Relaxed point defects in Sc2Si (I4/mcm)

Each is one defect in a periodic cell, named by the atoms that it adds and removes. Nearby atoms may have rearranged, and its site needn't be the most stable one. Unless it was free, the lattice is the bulk crystal's, which may come from another functional.

One Sc vacancy (Sc31Si16, net moment 21 μB), relaxed in r2SCAN:
47
Lattice="-6.6184 6.6184 -5.5547 6.6184 6.6184 -5.5547 6.6184 -6.6184 -5.5547" pbc="T T T"
Sc 5.492 4.423 -13.883
Sc 4.41 7.719 -13.904
Si 6.611 6.623 -12.5
Si 3.314 9.92 -12.5
Si 3.306 3.279 -12.442
Sc 2.238 1.082 -11.109
Sc 8.835 1.118 -11.109
Sc 5.529 2.221 -11.109
Sc 7.744 4.417 -11.109
Sc 4.429 5.507 -11.109
Sc 2.198 7.738 -11.109
Sc 1.108 11.053 -11.109
Si 6.626 0.007 -9.75
Si 3.306 3.279 -9.776
Si -0.03 6.615 -9.776
Si -0.001 0.053 -9.742
Si 6.611 6.623 -9.719
Si 3.314 9.92 -9.719
Sc 2.118 5.427 -8.451
Sc 5.496 -2.163 -8.38
Sc 2.194 -1.115 -8.332
Sc 4.424 1.115 -8.332
Sc 1.146 2.187 -8.284
Sc 7.733 2.182 -8.328
Sc 5.492 4.423 -8.336
Sc -1.122 4.456 -8.284
Sc -2.195 7.733 -8.332
Sc 4.41 7.719 -8.315
Sc 1.114 8.801 -8.336
Sc 8.737 -1.191 -8.213
Si 3.362 -3.31 -6.922
Si 6.588 -0.004 -6.888
Si 3.317 3.317 -6.914
Si 0.008 6.626 -6.914
Sc 5.678 -4.25 -5.555
Sc 4.391 -1.071 -5.555
Sc 2.192 1.114 -5.555
Sc -1.098 2.211 -5.555
Sc 5.53 2.219 -5.555
Sc 1.106 4.415 -5.555
Sc -2.195 5.501 -5.555
Sc 4.427 5.525 -5.555
Si 3.362 -3.31 -4.187
Si 3.317 3.317 -4.196
Sc 2.194 -1.115 -2.777
Sc 1.146 2.187 -2.826
Si -0.001 0.053 -1.368

One Si vacancy (Sc32Si15, net moment 25.6 μB), relaxed in r2SCAN:
47
Lattice="-6.6184 6.6184 -5.5547 6.6184 6.6184 -5.5547 6.6184 -6.6184 -5.5547" pbc="T T T"
Sc 5.481 4.474 -13.863
Sc 4.474 7.755 -13.863
Si 3.306 3.313 -12.498
Si 9.924 3.306 -12.498
Sc 2.144 1.137 -11.134
Sc 8.865 1.078 -11.102
Sc 5.507 2.198 -11.108
Sc 1.078 4.372 -11.102
Sc 7.715 4.392 -11.091
Sc 4.392 5.521 -11.091
Sc 2.198 7.73 -11.108
Sc 1.137 11.093 -11.134
Si 6.618 0 -9.721
Si 3.311 3.311 -9.721
Si 0 6.618 -9.721
Sc 5.521 4.392 -8.35
Sc 4.392 7.715 -8.35
Sc 5.507 -2.198 -8.333
Sc 2.144 -1.137 -8.308
Sc 8.865 -1.078 -8.34
Sc 4.372 1.078 -8.34
Sc 1.137 2.144 -8.308
Sc 7.73 2.198 -8.333
Sc -1.078 4.372 -8.34
Sc 2.198 5.507 -8.333
Sc -2.198 7.73 -8.333
Sc 1.078 8.865 -8.34
Si 0 0 -6.865
Si 6.618 0 -6.943
Si -3.306 3.313 -6.943
Si 3.313 3.306 -6.943
Si 0 6.618 -6.943
Sc 5.481 -4.474 -5.579
Sc 4.421 -1.111 -5.554
Sc 1.111 4.421 -5.554
Sc 4.474 5.481 -5.579
Sc 2.226 1.097 -5.536
Sc -1.097 2.226 -5.536
Sc 5.54 2.247 -5.547
Sc -2.247 5.54 -5.547
Si 3.308 -3.308 -4.166
Si 0 0 -4.166
Si -3.308 3.308 -4.166
Si 3.308 3.308 -4.166
Sc 2.226 -1.097 -2.796
Sc 1.097 2.226 -2.796
Si 0 0 -1.467
